Relaxed structures: Mo on InGaAs2(110)

The contact is strained to fit the semiconductor's face, in one or more orientations, and the learned potential PET-MAD chose the terminations. DFT then relaxed each cell, with the semiconductor's middle held.

A periodic cell with two interfaces (As49Ga24In21Mo75), relaxed in r2SCAN:
169
Lattice="4.1541 5.9201 0 -12.4624 5.9201 0 5.1991 -1.3193 35.8203" pbc="T T T"
As -2.077 1.363 1.038
Ga -8.308 5.92 1.038
Ga -4.154 5.92 1.038
Ga 0 5.92 1.038
Ga 4.154 5.92 1.038
As -10.385 7.283 1.038
As -6.231 7.283 1.038
As -2.077 7.283 1.038
In -2.077 2.96 3.116
In 2.077 2.96 3.116
As -8.308 4.557 3.116
As -4.154 4.557 3.116
As 0 4.557 3.116
In -6.231 8.88 3.116
In -2.077 8.88 3.116
As -8.308 10.477 3.116
As -2.077 1.363 5.193
Ga -8.308 5.92 5.193
Ga -4.154 5.92 5.193
Ga 0 5.92 5.193
Ga 4.154 5.92 5.193
As -10.385 7.283 5.193
As -6.231 7.283 5.193
As -2.077 7.283 5.193
As 4.22 4.35 7.026
As -8.205 4.502 7.142
In 1.99 3.024 7.218
As -0.078 4.604 7.248
In -6.087 8.829 7.254
In -2.153 2.952 7.378
As -4.292 4.531 7.36
In -2.097 8.618 7.512
Ga 4.444 5.949 8.761
As 2.11 1.482 9.31
Ga -8.944 5.37 9.293
As -1.688 1.191 9.395
Ga 0.279 5.85 9.355
Ga -4.593 5.562 9.642
As -5.404 8.159 9.765
In -2.601 7.508 10.114
As -7.006 6.042 10.554
As -4.154 2.5 10.803
As 0.244 3.717 10.865
As -7.04 10.758 10.886
Mo 0.541 1.328 11.717
Mo -4.351 9.585 11.745
Mo -5.804 4.269 11.898
Mo -3.211 5.077 11.872
Mo -0.652 5.87 11.867
Mo 1.984 6.619 11.907
Mo -6.903 8.474 11.893
As 3.038 2.077 12.076
Mo -4.586 6.986 13.047
Mo -2.036 7.794 13.008
Mo -1.022 3.309 13.125
Mo 1.608 4.063 13.081
Mo 4.107 4.716 13.125
Mo -9.884 5.492 13.131
Mo -7.271 6.184 13.135
Mo -3.513 2.552 13.217
Mo -6.031 8.932 14.348
Mo -3.444 9.688 14.347
Mo 1.224 1.535 14.354
Mo -4.993 4.514 14.365
Mo -2.371 5.248 14.386
Mo 0.184 5.986 14.398
Mo 2.82 6.707 14.367
Mo 3.843 2.286 14.493
Mo -0.114 3.502 15.647
Mo -3.761 7.212 15.576
Mo -1.168 7.953 15.647
Mo -2.715 2.763 15.7
Mo 2.445 4.242 15.681
Mo 5.04 4.966 15.674
Mo -8.983 5.701 15.67
Mo -6.365 6.457 15.655
Mo -6.706 3.971 16.912
Mo -4.105 4.726 16.94
Mo -1.522 5.464 16.928
Mo -5.151 9.16 16.926
Mo -0.468 1.017 16.954
Mo 2.109 1.759 16.981
Mo 1.086 6.187 16.956
Mo -7.747 8.419 16.975
Mo -1.843 2.975 18.214
Mo 5.93 5.199 18.243
Mo -8.103 5.93 18.217
Mo -5.48 6.687 18.193
Mo -2.911 7.409 18.233
Mo -0.308 8.148 18.223
Mo 0.721 3.716 18.273
Mo 3.331 4.451 18.288
Mo 0.377 1.224 19.54
Mo -5.832 4.212 19.462
Mo -3.251 4.916 19.469
Mo -0.634 5.647 19.521
Mo 1.936 6.411 19.514
Mo -6.851 8.651 19.533
Mo -4.261 9.391 19.479
Mo 2.969 1.974 19.553
Mo -3.627 2.444 20.703
Mo -7.206 6.138 20.686
Mo -2.077 7.592 20.73
Mo 2.62 -0.485 20.823
Mo -0.983 3.205 20.839
Mo 4.193 4.684 20.821
Mo -4.649 6.871 20.819
Mo 1.621 3.906 20.876
Mo -4.908 4.431 22.028
Mo -5.946 8.873 22.017
Mo -3.309 9.575 22.012
Mo 3.991 2.268 22.107
Mo -2.346 5.202 22.053
Mo 0.194 5.93 22.106
Mo 2.76 6.616 22.055
Mo 1.203 1.416 22.166
Ga -2.723 2.675 23.14
Mo 3.57 -0.344 23.165
As -6.472 6.434 23.187
Ga -1.279 8.089 23.2
Mo -0.178 3.601 23.304
Mo 2.387 4.128 23.32
Mo -4.003 7.038 23.415
Ga 5.148 3.919 24.143
As 2.695 1.734 24.22
As 3.937 6.116 24.24
As -1.264 5.894 24.394
As -4.329 9.364 24.369
Ga -3.829 4.662 24.559
In -5.055 7.174 26.24
As 1.039 3.617 26.278
In -0.827 1.712 26.382
As 5.369 3.078 26.519
As -3.093 3.217 26.47
In -1.041 7.585 26.597
As -3.168 9.064 26.668
In 3.041 1.978 26.85
Ga 5.206 4.561 28.51
Ga 1.011 4.651 28.53
As 3.142 5.996 28.489
As 3.099 0.024 28.554
Ga -7.261 4.605 28.595
Ga -3.163 4.559 28.57
As -5.2 5.928 28.552
As -1.087 5.929 28.597
In -1.032 1.641 30.628
In 3.122 1.641 30.628
As -3.109 3.238 30.628
As 1.045 3.238 30.628
As 5.199 3.238 30.628
In -5.186 7.561 30.628
In -1.032 7.561 30.628
As -3.109 9.158 30.628
As 3.122 0.043 32.705
Ga -7.263 4.601 32.705
Ga -3.109 4.601 32.705
Ga 1.045 4.601 32.705
Ga 5.199 4.601 32.705
As -5.186 5.963 32.705
As -1.032 5.963 32.705
As 3.122 5.963 32.705
In -1.032 1.641 34.782
In 3.122 1.641 34.782
As -3.109 3.238 34.782
As 1.045 3.238 34.782
As 5.199 3.238 34.782
In -5.186 7.561 34.782
In -1.032 7.561 34.782
As -3.109 9.158 34.782

A periodic cell with two interfaces (As28Ga14In12Mo42), relaxed in r2SCAN:
96
Lattice="4.1541 5.9201 0 -4.1541 5.9201 0 0.2739 1.2479 40.7691" pbc="T T T"
Ga 0 5.92 1.038
As -2.077 7.283 1.038
As 2.077 7.283 1.038
Ga 0 11.84 1.038
As 0 4.557 3.116
In -2.077 8.88 3.116
In 2.077 8.88 3.116
As 0 10.478 3.116
Ga 0 5.92 5.193
As -2.077 7.283 5.193
As 2.077 7.283 5.193
Ga 0 11.84 5.193
As 0.016 4.558 7.264
In -2.08 8.858 7.271
In 2.075 8.891 7.275
As -0.021 10.476 7.262
Ga 0.068 5.911 9.332
As -2.08 7.15 9.267
Ga -0.075 11.853 9.314
As 2.075 7.361 9.397
In -2.09 8.802 11.221
As 0.104 4.593 11.408
As -0.104 10.481 11.355
In 2.081 9.041 11.461
Ga 0.721 5.402 13.723
As 1.794 7.798 13.788
As -1.843 8.234 13.817
Ga -0.742 10.746 13.765
As -2.115 5.264 13.986
Mo -0.006 8.064 15.62
Mo 1.743 3.867 15.838
Mo -1.235 2.991 15.857
Mo 2.414 6.336 15.877
Mo -2.936 7.214 15.88
Mo -0.583 5.516 15.967
Mo 0.595 10.599 15.962
Mo 0.302 3.399 18.072
Mo -2.086 5.092 18.126
Mo 0.876 5.966 18.088
Mo 3.832 6.787 18.077
Mo -1.51 7.637 18.066
Mo 1.491 8.472 18.053
Mo -0.892 10.14 18.072
Mo -1.202 2.978 20.31
Mo 1.761 3.818 20.301
Mo -0.606 5.514 20.317
Mo 2.368 6.361 20.294
Mo -2.976 7.203 20.306
Mo -0.011 8.05 20.317
Mo 0.583 10.581 20.319
Mo 0.283 3.399 22.532
Mo 0.878 5.931 22.534
Mo 3.845 6.783 22.526
Mo -1.492 7.628 22.548
Mo 1.473 8.467 22.536
Mo -0.908 10.162 22.547
Mo -2.097 5.087 22.552
Mo 2.358 6.352 24.725
Mo -1.212 2.978 24.784
Mo 1.782 3.81 24.788
Mo -0.604 5.482 24.773
Mo -2.987 7.222 24.762
Mo -0.032 8.048 24.776
Mo 0.587 10.581 24.767
Mo 0.889 5.931 26.881
Mo 3.862 6.757 26.887
Mo -2.12 5.125 27.03
Mo -1.455 7.597 26.96
Mo 1.491 8.47 26.959
Mo -0.949 10.162 26.982
Mo 0.278 3.383 27.223
As 2.31 6.561 28.863
As -1.557 3.555 29.032
Ga -0.458 6.103 29.078
Ga -3.151 6.664 29.132
As -2.074 9.048 29.058
In 2.359 4.37 31.385
As 0.378 11.767 31.439
As 0.177 5.819 31.484
In -1.81 4.141 31.621
As -1.803 8.607 33.448
Ga 0.338 1.244 33.512
Ga 0.21 7.189 33.528
As 2.352 8.415 33.579
In -1.803 4.208 35.576
In 2.351 4.208 35.576
As 0.274 5.805 35.576
As 0.274 11.725 35.576
Ga 0.274 1.248 37.654
Ga 0.274 7.168 37.654
As -1.803 8.531 37.654
As 2.351 8.531 37.654
In -1.803 4.208 39.731
In 2.351 4.208 39.731
As 0.274 5.805 39.731
As 0.274 11.725 39.731

A periodic cell with two interfaces (As42Ga18In18Mo64), relaxed in r2SCAN:
142
Lattice="0 5.9201 0 -12.4624 0 0 -2.4004 -0.5456 39.0323" pbc="T T T"
Ga -12.462 0 1.039
Ga -8.308 0 1.039
Ga -4.154 0 1.039
As -10.385 1.363 1.039
As -6.231 1.363 1.039
As -2.077 1.363 1.039
In -10.385 2.96 3.116
In -6.231 2.96 3.116
In -2.077 2.96 3.116
As -12.462 4.557 3.116
As -8.308 4.557 3.116
As -4.154 4.557 3.116
Ga -12.462 0 5.193
Ga -8.308 0 5.193
Ga -4.154 0 5.193
As -10.385 1.363 5.193
As -6.231 1.363 5.193
As -2.077 1.363 5.193
As -12.462 4.55 7.243
In -6.231 2.937 7.297
In -10.377 2.98 7.261
In -2.084 2.98 7.261
As -8.287 4.562 7.269
As -4.174 4.562 7.268
Ga -12.462 -0.053 9.332
Ga -8.322 0.026 9.327
Ga -4.138 0.027 9.325
As -10.409 1.315 9.293
As -2.051 1.316 9.294
As -6.23 1.39 9.426
In -10.334 2.906 11.322
In -2.132 2.905 11.326
As -12.464 4.466 11.34
In -6.229 3.172 11.397
As -8.418 4.674 11.413
As -4.044 4.676 11.412
As -12.464 2.053 13.85
Ga -12.462 5.104 13.757
Ga -9.323 5.119 13.799
Ga -3.141 5.122 13.801
As -9.406 2.126 13.851
As -3.06 2.127 13.856
As -6.229 2.174 13.923
As -6.23 5.146 13.944
Mo -10.896 0.645 15.47
Mo -1.565 0.646 15.476
Mo -7.789 0.729 15.46
Mo -4.675 0.729 15.467
Mo -10.906 3.595 15.478
Mo -7.797 3.616 15.494
Mo -4.666 3.616 15.493
Mo -1.555 3.598 15.48
Mo -12.463 2.134 17.041
Mo -9.343 5.101 17.041
Mo -6.23 5.114 17.026
Mo -3.12 5.1 17.047
Mo -9.36 2.144 17.07
Mo -3.103 2.144 17.077
Mo -6.231 2.157 17.096
Mo -12.462 5.089 17.05
Mo -10.907 0.659 18.68
Mo -7.785 0.665 18.683
Mo -4.673 0.664 18.692
Mo -1.559 0.66 18.683
Mo -10.907 3.615 18.679
Mo -7.786 3.632 18.689
Mo -4.672 3.631 18.69
Mo -1.56 3.618 18.688
Mo -12.468 2.136 20.27
Mo -9.343 2.141 20.267
Mo -6.226 2.146 20.287
Mo -3.12 2.14 20.283
Mo -12.465 5.103 20.271
Mo -9.339 5.106 20.267
Mo -6.225 5.108 20.286
Mo -3.122 5.102 20.286
Mo -10.904 0.664 21.922
Mo -7.776 0.668 21.932
Mo -1.57 0.656 21.93
Mo -10.904 3.625 21.896
Mo -7.779 3.626 21.927
Mo -4.675 3.621 21.925
Mo -1.566 3.62 21.92
Mo -4.674 0.664 21.963
Mo -12.47 2.14 23.501
Mo -9.332 2.143 23.504
Mo -12.469 5.11 23.504
Mo -9.328 5.119 23.499
Mo -6.225 2.139 23.566
Mo -3.119 2.131 23.552
Mo -6.222 5.108 23.568
Mo -3.125 5.101 23.567
Mo -10.892 3.635 25.029
Mo -10.892 0.67 25.148
Mo -7.794 3.637 25.14
Mo -1.547 3.625 25.125
Mo -7.77 0.677 25.233
Mo -1.581 0.659 25.189
Mo -4.676 3.633 25.156
Mo -4.678 0.658 25.313
Mo -12.411 2.182 26.686
Mo -9.422 2.22 26.697
Mo -12.41 5.08 26.678
Mo -9.377 5.086 26.686
Mo -6.261 2.244 26.822
Mo -3.071 2.199 26.774
Mo -3.02 4.91 26.892
Mo -6.325 4.974 26.894
As -13.938 0.613 28.045
As -4.665 0.578 28.005
As -7.88 0.719 28.067
As -10.899 0.653 28.242
As -10.952 3.613 28.206
As -6.724 4.049 29.446
As -2.624 4.037 29.507
In -12.987 2.462 29.798
In -4.69 2.499 29.947
In -9.18 3.311 30.32
As -8.615 0.99 31.632
Ga -10.483 5.294 31.729
Ga -2.391 5.332 31.692
Ga -6.576 5.378 31.67
As -12.692 0.709 31.751
As -4.475 0.749 31.827
In -12.786 2.414 33.84
In -8.632 2.414 33.84
In -4.478 2.414 33.84
As -10.709 4.012 33.84
As -6.555 4.012 33.84
As -2.4 4.012 33.84
As -12.786 0.817 35.917
As -8.632 0.817 35.917
As -4.478 0.817 35.917
Ga -10.709 5.374 35.917
Ga -6.555 5.374 35.917
Ga -2.4 5.374 35.917
In -12.786 2.414 37.994
In -8.632 2.414 37.994
In -4.478 2.414 37.994
As -10.709 4.012 37.994
As -6.555 4.012 37.994
As -2.4 4.012 37.994
